Relaxed structures: I-42m Cu2CdSnTe4(103) on C2/m Ga2O3(100)

1 cell of Cu2CdSnTe4(103) on 4 of Ga2O3(100), with [010] along [010]; the film is strained by +3.9% and −2.2% in the plane and −0.1% along its normal. The learned potential PET-MAD placed the film on the substrate, for up to three pairs of terminations. DFT then relaxed up to 6 Å on each side of the interface, with the rest of the substrate held and the rest of the film rigid, and the same atoms of each slab alone.

The interface (7 Cd, 14 Cu, 64 Ga, 96 O, 7 Sn and 28 Te atoms), relaxed in r2SCAN+rVV10:
216
Lattice="-6.0793 0 0 -3.0397 -11.6139 0 0 0 61.44" pbc="T T F"
O -7.601 -10.395 6.968
O -4.562 -10.395 6.968
O -7.599 -7.092 6.987
O -4.56 -7.092 6.987
O -4.562 -4.588 6.968
O -1.522 -4.588 6.968
O -4.56 -1.285 6.987
O -1.52 -1.285 6.987
Ga -6.081 -5.837 7.245
Ga -3.042 -5.837 7.245
Ga -6.081 -0.03 7.245
Ga -3.042 -0.03 7.245
Ga -7.6 -8.748 7.846
Ga -4.56 -8.748 7.846
Ga -4.56 -2.941 7.846
Ga -1.52 -2.941 7.846
O -6.08 -8.76 8.908
O -3.04 -8.76 8.908
O -6.08 -2.953 8.908
O -3.04 -2.953 8.908
O -6.079 -5.814 9.136
O -3.04 -5.814 9.136
O -6.079 -0.007 9.136
O -3.04 -0.007 9.136
Ga -7.599 -5.845 10.15
Ga -4.559 -5.845 10.15
Ga -4.559 -0.038 10.15
Ga -1.52 -0.038 10.15
Ga -6.081 -8.656 10.856
Ga -3.042 -8.656 10.856
Ga -6.081 -2.849 10.856
Ga -3.042 -2.849 10.856
O -7.601 -7.461 10.991
O -4.561 -7.461 10.991
O -4.561 -1.654 10.991
O -1.522 -1.654 10.991
O -7.6 -10.041 11.061
O -4.561 -10.041 11.061
O -4.561 -4.234 11.061
O -1.521 -4.234 11.061
O -6.079 -8.865 12.88
O -3.04 -8.865 12.88
O -6.079 -3.058 12.88
O -3.04 -3.058 12.88
O -6.079 -11.473 12.968
O -3.04 -11.473 12.968
Ga -7.599 -10.261 13.048
Ga -4.559 -10.261 13.048
O -6.079 -5.666 12.968
O -3.04 -5.666 12.968
Ga -4.559 -4.454 13.048
Ga -1.52 -4.454 13.048
Ga -6.079 -7.273 13.856
Ga -3.04 -7.273 13.856
Ga -6.079 -1.466 13.856
Ga -3.04 -1.466 13.856
O -7.599 -7.315 14.894
O -4.559 -7.315 14.894
O -4.559 -1.508 14.894
O -1.52 -1.508 14.894
O -7.599 -10.129 14.978
O -4.559 -10.129 14.978
O -4.559 -4.322 14.978
O -1.52 -4.322 14.978
Ga -6.079 -10.171 16.017
Ga -3.04 -10.171 16.017
Ga -6.079 -4.365 16.017
Ga -3.04 -4.365 16.017
Ga -7.599 -7.183 16.825
Ga -4.559 -7.183 16.825
Ga -4.559 -1.377 16.825
Ga -1.52 -1.377 16.825
O -6.079 -5.971 16.905
O -3.04 -5.971 16.905
O -6.079 -0.164 16.905
O -3.04 -0.164 16.905
O -6.079 -8.579 16.993
O -3.04 -8.579 16.993
O -6.079 -2.772 16.993
O -3.04 -2.772 16.993
O -7.599 -7.408 18.821
O -4.559 -7.408 18.821
O -4.559 -1.601 18.821
O -1.52 -1.601 18.821
O -7.599 -10.015 18.909
O -4.559 -10.015 18.909
O -4.559 -4.208 18.909
O -1.52 -4.208 18.909
Ga -6.079 -8.803 18.989
Ga -3.04 -8.803 18.989
Ga -6.079 -2.996 18.989
Ga -3.04 -2.996 18.989
Ga -7.599 -5.815 19.797
Ga -4.559 -5.815 19.797
Ga -4.559 -0.008 19.797
Ga -1.52 -0.008 19.797
O -6.079 -5.858 20.836
O -3.04 -5.858 20.836
O -6.079 -0.051 20.836
O -3.04 -0.051 20.836
O -6.079 -8.671 20.919
O -3.04 -8.671 20.919
O -6.079 -2.864 20.919
O -3.04 -2.864 20.919
Ga -7.599 -8.714 21.958
Ga -4.559 -8.714 21.958
Ga -4.559 -2.907 21.958
Ga -1.52 -2.907 21.958
Ga -6.079 -11.533 22.766
Ga -3.04 -11.533 22.766
O -7.599 -10.321 22.846
O -4.559 -10.321 22.846
Ga -6.079 -5.726 22.766
Ga -3.04 -5.726 22.766
O -4.559 -4.514 22.846
O -1.52 -4.514 22.846
O -7.599 -7.122 22.934
O -4.559 -7.122 22.934
O -4.559 -1.315 22.934
O -1.52 -1.315 22.934
O -6.088 -8.539 24.822
O -3.033 -8.542 24.828
O -6.087 -5.942 24.753
O -3.035 -5.944 24.754
O -6.084 -2.73 24.839
O -3.035 -2.729 24.85
O -6.071 -0.145 24.756
O -3.048 -0.145 24.757
Ga -7.6 -7.331 24.935
Ga -4.561 -7.342 24.925
Ga -4.561 -1.537 24.949
Ga -1.518 -1.527 24.948
Ga -3.017 -10.153 25.685
Ga -6.102 -10.148 25.679
Ga -6.098 -4.342 25.701
Ga -3.027 -4.346 25.704
O -7.596 -10.196 26.745
O -4.563 -10.213 26.658
O -4.564 -4.359 26.694
O -4.564 -7.211 26.84
O -1.522 -4.371 26.752
O -7.601 -7.225 26.872
O -4.561 -1.413 26.903
O -1.512 -1.426 26.897
Ga -6.071 -7.227 27.9
Ga -3.054 -7.208 27.902
Ga -3.034 -1.483 27.93
Ga -6.078 -1.439 27.971
Ga -4.533 -10.124 28.524
Ga -4.567 -4.348 28.585
Ga -7.645 -10.095 28.675
O -6.034 -8.9 28.72
O -3.09 -8.851 28.749
Ga -1.526 -4.359 28.696
O -3.061 -11.399 28.84
O -6.058 -5.63 28.846
O -3.074 -5.608 28.818
O -6.069 -3.087 28.84
O -3.061 -3.088 28.845
O -6.034 -11.475 28.911
Cu -2.591 -0.013 30.846
Te -7.195 -9.632 31.435
Te -1.669 -4.688 31.782
Cd -6.405 -7.014 32.103
Te -1.201 -0.907 32.647
Cu -6.177 -3.172 32.929
Sn -3.022 -10.063 33.379
Te -4.309 -7.596 33.904
Cu -2.703 -5.558 33.99
Te -4.262 -3.524 34.472
Cd -2.878 -1.07 34.969
Te -7.409 -10.34 35.599
Cu -5.886 -8.238 35.854
Te -7.387 -6.136 36.083
Sn -5.914 -3.829 36.706
Te -1.296 -1.485 37.307
Cu -8.938 -10.979 37.558
Te -4.367 -8.886 37.828
Cd -2.878 -6.518 38.416
Te -4.359 -4.146 39.008
Cu -2.857 -2.051 39.273
Te -7.377 -11.547 39.524
Sn -5.914 -9.21 40.134
Te -7.375 -6.866 40.734
Cu -5.899 -4.746 40.986
Te -1.327 -2.653 41.255
Cd -5.917 -0.285 41.844
Te -4.359 -9.526 42.436
Cu -2.857 -7.431 42.701
Te -4.338 -5.313 42.952
Sn -2.874 -2.977 43.562
Te -4.335 -0.632 44.162
Cu -5.899 -10.127 44.413
Te -7.406 -8.033 44.683
Cd -5.917 -5.666 45.271
Te -1.32 -3.293 45.864
Cu -5.897 -1.198 46.129
Te -4.338 -10.694 46.379
Sn -2.874 -8.357 46.989
Te -4.335 -6.013 47.59
Cu -2.859 -3.894 47.841
Te -4.367 -1.8 48.111
Cd -5.917 -11.047 48.699
Te -7.379 -8.684 49.278
Cu -5.896 -6.58 49.554
Te -1.34 -4.494 49.834
Sn -5.905 -2.191 50.426
Te -4.276 -11.426 50.961
Cu -2.712 -9.336 51.354
Te -4.3 -7.258 51.489
Cd -2.929 -4.755 52.212
Cu -3.269 -0.307 52.346
Te -4.503 -2.476 52.791
Sn -6.438 -7.613 53.171
Te -7.547 -10.051 53.512
Te -7.382 -5.465 54.422

The strained slab of I-42m Cu2CdSnTe4(103) alone (7 Cd, 14 Cu, 7 Sn and 28 Te atoms), relaxed in r2SCAN+rVV10:
56
Lattice="-6.0793 0 0 -3.0397 -11.6139 0 0 0 38.4" pbc="T T F"
Te -7.514 -9.509 7.515
Te -1.777 -4.834 8.15
Cu -5.898 -11.118 8.353
Cd -6.528 -7.134 8.742
Te -1.103 -0.962 9.191
Cu -6.307 -3.474 9.469
Sn -2.982 -10.047 9.779
Te -4.321 -7.634 10.409
Cu -2.662 -5.587 10.431
Te -4.288 -3.564 10.924
Cd -2.883 -1.103 11.443
Te -7.413 -10.357 12.043
Cu -5.904 -8.271 12.338
Te -7.403 -6.166 12.564
Sn -5.919 -3.861 13.178
Te -1.301 -1.516 13.778
Cu -8.943 -11.011 14.03
Te -4.372 -8.917 14.299
Cd -2.883 -6.55 14.888
Te -4.364 -4.177 15.48
Cu -2.862 -2.082 15.745
Te -7.382 -11.578 15.996
Sn -5.919 -9.241 16.606
Te -7.38 -6.897 17.206
Cu -5.904 -4.778 17.457
Te -1.332 -2.684 17.727
Cd -5.922 -0.317 18.315
Te -4.364 -9.558 18.907
Cu -2.862 -7.463 19.172
Te -4.343 -5.345 19.423
Sn -2.879 -3.008 20.033
Te -4.34 -0.664 20.634
Cu -5.904 -10.158 20.885
Te -7.411 -8.065 21.154
Cd -5.922 -5.697 21.743
Te -1.325 -3.325 22.335
Cu -5.902 -1.23 22.6
Te -4.343 -10.726 22.851
Sn -2.879 -8.389 23.461
Te -4.34 -6.044 24.061
Cu -2.864 -3.925 24.313
Te -4.372 -1.831 24.582
Cd -5.922 -11.078 25.17
Te -7.384 -8.716 25.749
Cu -5.9 -6.611 26.025
Te -1.345 -4.525 26.306
Sn -5.91 -2.222 26.897
Te -4.281 -11.457 27.432
Cu -2.717 -9.368 27.826
Te -4.305 -7.289 27.961
Cd -2.934 -4.787 28.683
Cu -3.274 -0.338 28.818
Te -4.508 -2.508 29.263
Sn -6.443 -7.644 29.642
Te -7.552 -10.082 29.984
Te -7.387 -5.497 30.894

The interface (7 Cd, 14 Cu, 64 Ga, 96 O, 7 Sn and 28 Te atoms), relaxed in r2SCAN+rVV10:
216
Lattice="-6.0793 0 0 -3.0397 -11.6139 0 0 0 60.48" pbc="T T F"
O -7.601 -10.395 6.699
O -4.562 -10.395 6.699
O -7.599 -7.092 6.717
O -4.56 -7.092 6.717
O -4.562 -4.588 6.699
O -1.522 -4.588 6.699
O -4.56 -1.285 6.717
O -1.52 -1.285 6.717
Ga -6.081 -5.837 6.976
Ga -3.042 -5.837 6.976
Ga -6.081 -0.03 6.976
Ga -3.042 -0.03 6.976
Ga -7.6 -8.748 7.576
Ga -4.56 -8.748 7.576
Ga -4.56 -2.941 7.576
Ga -1.52 -2.941 7.576
O -6.08 -8.76 8.638
O -3.04 -8.76 8.638
O -6.08 -2.953 8.638
O -3.04 -2.953 8.638
O -6.079 -5.814 8.866
O -3.04 -5.814 8.866
O -6.079 -0.007 8.866
O -3.04 -0.007 8.866
Ga -7.599 -5.845 9.881
Ga -4.559 -5.845 9.881
Ga -4.559 -0.038 9.881
Ga -1.52 -0.038 9.881
Ga -6.081 -8.656 10.587
Ga -3.042 -8.656 10.587
Ga -6.081 -2.849 10.587
Ga -3.042 -2.849 10.587
O -7.601 -7.461 10.722
O -4.561 -7.461 10.722
O -4.561 -1.654 10.722
O -1.522 -1.654 10.722
O -7.6 -10.041 10.791
O -4.561 -10.041 10.791
O -4.561 -4.234 10.791
O -1.521 -4.234 10.791
O -6.079 -8.865 12.61
O -3.04 -8.865 12.61
O -6.079 -3.058 12.61
O -3.04 -3.058 12.61
O -6.079 -11.473 12.698
O -3.04 -11.473 12.698
O -6.079 -5.666 12.698
O -3.04 -5.666 12.698
Ga -7.599 -10.261 12.778
Ga -4.559 -10.261 12.778
Ga -4.559 -4.454 12.778
Ga -1.52 -4.454 12.778
Ga -6.079 -7.273 13.586
Ga -3.04 -7.273 13.586
Ga -6.079 -1.466 13.586
Ga -3.04 -1.466 13.586
O -7.599 -7.315 14.625
O -4.559 -7.315 14.625
O -4.559 -1.508 14.625
O -1.52 -1.508 14.625
O -7.599 -10.129 14.709
O -4.559 -10.129 14.709
O -4.559 -4.322 14.709
O -1.52 -4.322 14.709
Ga -6.079 -10.171 15.748
Ga -3.04 -10.171 15.748
Ga -6.079 -4.365 15.748
Ga -3.04 -4.365 15.748
Ga -7.599 -7.183 16.555
Ga -4.559 -7.183 16.555
O -6.079 -5.971 16.635
O -3.04 -5.971 16.635
Ga -4.559 -1.377 16.555
Ga -1.52 -1.377 16.555
O -6.079 -0.164 16.635
O -3.04 -0.164 16.635
O -6.079 -8.579 16.723
O -3.04 -8.579 16.723
O -6.079 -2.772 16.723
O -3.04 -2.772 16.723
O -7.599 -10.015 18.64
O -4.559 -10.015 18.64
O -7.599 -7.408 18.552
O -4.559 -7.408 18.552
O -4.559 -4.208 18.64
O -1.52 -4.208 18.64
O -4.559 -1.601 18.552
O -1.52 -1.601 18.552
Ga -6.079 -8.803 18.72
Ga -3.04 -8.803 18.72
Ga -6.079 -2.996 18.72
Ga -3.04 -2.996 18.72
Ga -7.599 -5.815 19.528
Ga -4.559 -5.815 19.528
Ga -4.559 -0.008 19.528
Ga -1.52 -0.008 19.528
O -6.079 -5.858 20.566
O -3.04 -5.858 20.566
O -6.079 -0.051 20.566
O -3.04 -0.051 20.566
O -6.079 -8.671 20.65
O -3.04 -8.671 20.65
O -6.079 -2.864 20.65
O -3.04 -2.864 20.65
Ga -7.599 -8.714 21.689
Ga -4.559 -8.714 21.689
Ga -4.559 -2.907 21.689
Ga -1.52 -2.907 21.689
Ga -6.079 -11.533 22.497
Ga -3.04 -11.533 22.497
Ga -6.079 -5.726 22.497
Ga -3.04 -5.726 22.497
O -7.599 -10.321 22.576
O -4.559 -10.321 22.576
O -4.559 -4.514 22.576
O -1.52 -4.514 22.576
O -7.599 -7.122 22.665
O -4.559 -7.122 22.665
O -4.559 -1.315 22.665
O -1.52 -1.315 22.665
O -6.082 -5.95 24.476
O -3.042 -5.955 24.474
O -6.065 -0.138 24.491
O -3.05 -0.131 24.492
O -3.044 -8.55 24.589
O -6.099 -8.545 24.584
O -6.062 -2.719 24.568
O -3.031 -2.717 24.562
Ga -7.609 -7.335 24.674
Ga -4.57 -7.349 24.659
Ga -4.547 -1.517 24.678
Ga -1.508 -1.521 24.668
Ga -6.067 -4.341 25.402
Ga -3.042 -4.343 25.387
Ga -3.032 -10.161 25.452
Ga -6.125 -10.15 25.455
O -4.58 -10.245 26.425
O -4.549 -4.361 26.423
O -1.521 -4.39 26.396
O -7.617 -10.205 26.53
O -7.619 -7.22 26.619
O -4.579 -7.181 26.577
O -4.515 -1.39 26.642
O -1.487 -1.409 26.602
Ga -6.082 -7.232 27.645
Ga -3.077 -7.181 27.641
Ga -2.985 -1.49 27.659
Ga -6.052 -1.406 27.676
Ga -4.553 -10.154 28.298
Ga -1.512 -4.362 28.285
Ga -4.563 -4.337 28.33
O -6.05 -8.943 28.382
Ga -7.718 -9.994 28.483
O -3.165 -8.811 28.502
O -6.093 -3.09 28.465
O -3.007 -3.112 28.525
O -3.044 -11.389 28.581
O -6.084 -5.608 28.563
O -3.046 -5.592 28.584
O -2.84 -0.019 28.853
Sn -3.187 -0.46 31.026
Te -7.292 -9.592 31.128
Te -4.649 -2.787 31.42
Te -4.582 -6.854 32.025
Cu -3.342 -4.69 32.4
Cd -3.358 -9.226 32.92
Te -1.443 -0.181 33.251
Cu -5.895 -2.143 33.546
Te -1.363 -4.208 33.827
Sn -6.034 -6.58 34.376
Te -7.51 -8.899 35.031
Cu -5.984 -10.99 35.204
Te -4.446 -1.469 35.544
Cd -3.006 -3.842 36.099
Te -4.488 -6.214 36.691
Cu -2.986 -8.309 36.957
Te -4.466 -10.427 37.207
Sn -6.043 -1.15 37.817
Te -1.424 -3.495 38.418
Cu -6.027 -5.614 38.669
Te -7.535 -7.707 38.939
Cd -6.046 -10.075 39.527
Te -4.488 -0.834 40.119
Cu -2.986 -2.929 40.384
Te -4.466 -5.047 40.635
Sn -3.003 -7.383 41.245
Te -4.464 -9.728 41.845
Cu -6.027 -0.233 42.097
Te -1.455 -2.327 42.366
Cd -6.046 -4.694 42.954
Te -7.527 -7.067 43.547
Cu -6.025 -9.162 43.812
Te -7.506 -11.28 44.062
Sn -3.003 -2.003 44.672
Te -4.464 -4.347 45.273
Cu -2.987 -6.466 45.524
Te -4.495 -8.56 45.794
Cd -3.006 -10.927 46.382
Te -1.448 -1.686 46.974
Cu -6.025 -3.781 47.239
Te -7.506 -5.899 47.49
Sn -6.043 -8.236 48.1
Te -7.504 -10.58 48.7
Cu -2.974 -1.062 48.955
Te -4.486 -3.151 49.224
Cd -3.008 -5.505 49.843
Te -4.402 -7.962 50.344
Cu -2.762 -9.992 50.828
Te -1.405 -0.425 50.893
Sn -6.129 -2.833 51.496
Cu -6.434 -7.904 51.803
Te -7.279 -5.353 52.069
Cd -6.673 -11.529 52.553
Cu -2.992 -3.917 52.9
Te -8.022 -9.218 53.128
Te -4.611 -2.311 53.769

The strained slab of I-42m Cu2CdSnTe4(103) alone (7 Cd, 14 Cu, 7 Sn and 28 Te atoms), relaxed in r2SCAN+rVV10:
56
Lattice="-6.0793 0 0 -3.0397 -11.6139 0 0 0 38.4" pbc="T T F"
Te -7.556 -9.828 7.512
Te -4.645 -2.801 8.439
Sn -3.543 -0.356 8.745
Te -4.619 -6.837 9.136
Cu -3.4 -4.663 9.578
Cd -3.068 -9.117 9.733
Te -1.416 -0.008 10.441
Cu -5.9 -2.076 10.573
Te -1.382 -4.164 10.959
Sn -6.034 -6.543 11.5
Te -7.55 -8.846 12.098
Cu -6.038 -10.937 12.369
Te -4.484 -1.427 12.65
Cd -3.022 -3.789 13.226
Te -4.504 -6.162 13.818
Cu -3.002 -8.257 14.083
Te -4.482 -10.375 14.333
Sn -6.059 -1.098 14.943
Te -1.44 -3.442 15.544
Cu -6.043 -5.561 15.795
Te -7.551 -7.655 16.065
Cd -6.062 -10.023 16.653
Te -4.504 -0.781 17.245
Cu -3.002 -2.876 17.51
Te -4.482 -4.994 17.761
Sn -3.019 -7.331 18.371
Te -4.48 -9.675 18.971
Cu -6.043 -0.181 19.223
Te -1.472 -2.274 19.492
Cd -6.062 -4.642 20.081
Te -7.544 -7.014 20.673
Cu -6.042 -9.11 20.938
Te -7.522 -11.227 21.189
Sn -3.019 -1.95 21.799
Te -4.48 -4.295 22.399
Cu -3.004 -6.414 22.65
Te -4.511 -8.508 22.92
Cd -3.022 -10.875 23.508
Te -1.464 -1.634 24.1
Cu -6.042 -3.729 24.366
Te -7.522 -5.847 24.616
Sn -6.059 -8.184 25.226
Te -7.52 -10.528 25.827
Cu -2.99 -1.01 26.081
Te -4.503 -3.099 26.35
Cd -3.024 -5.453 26.969
Te -4.418 -7.909 27.47
Cu -2.779 -9.94 27.954
Te -1.421 -0.372 28.019
Sn -6.145 -2.781 28.622
Cu -6.45 -7.852 28.929
Te -7.296 -5.3 29.195
Cd -6.689 -11.476 29.68
Cu -3.009 -3.864 30.026
Te -8.038 -9.166 30.254
Te -4.628 -2.258 30.895
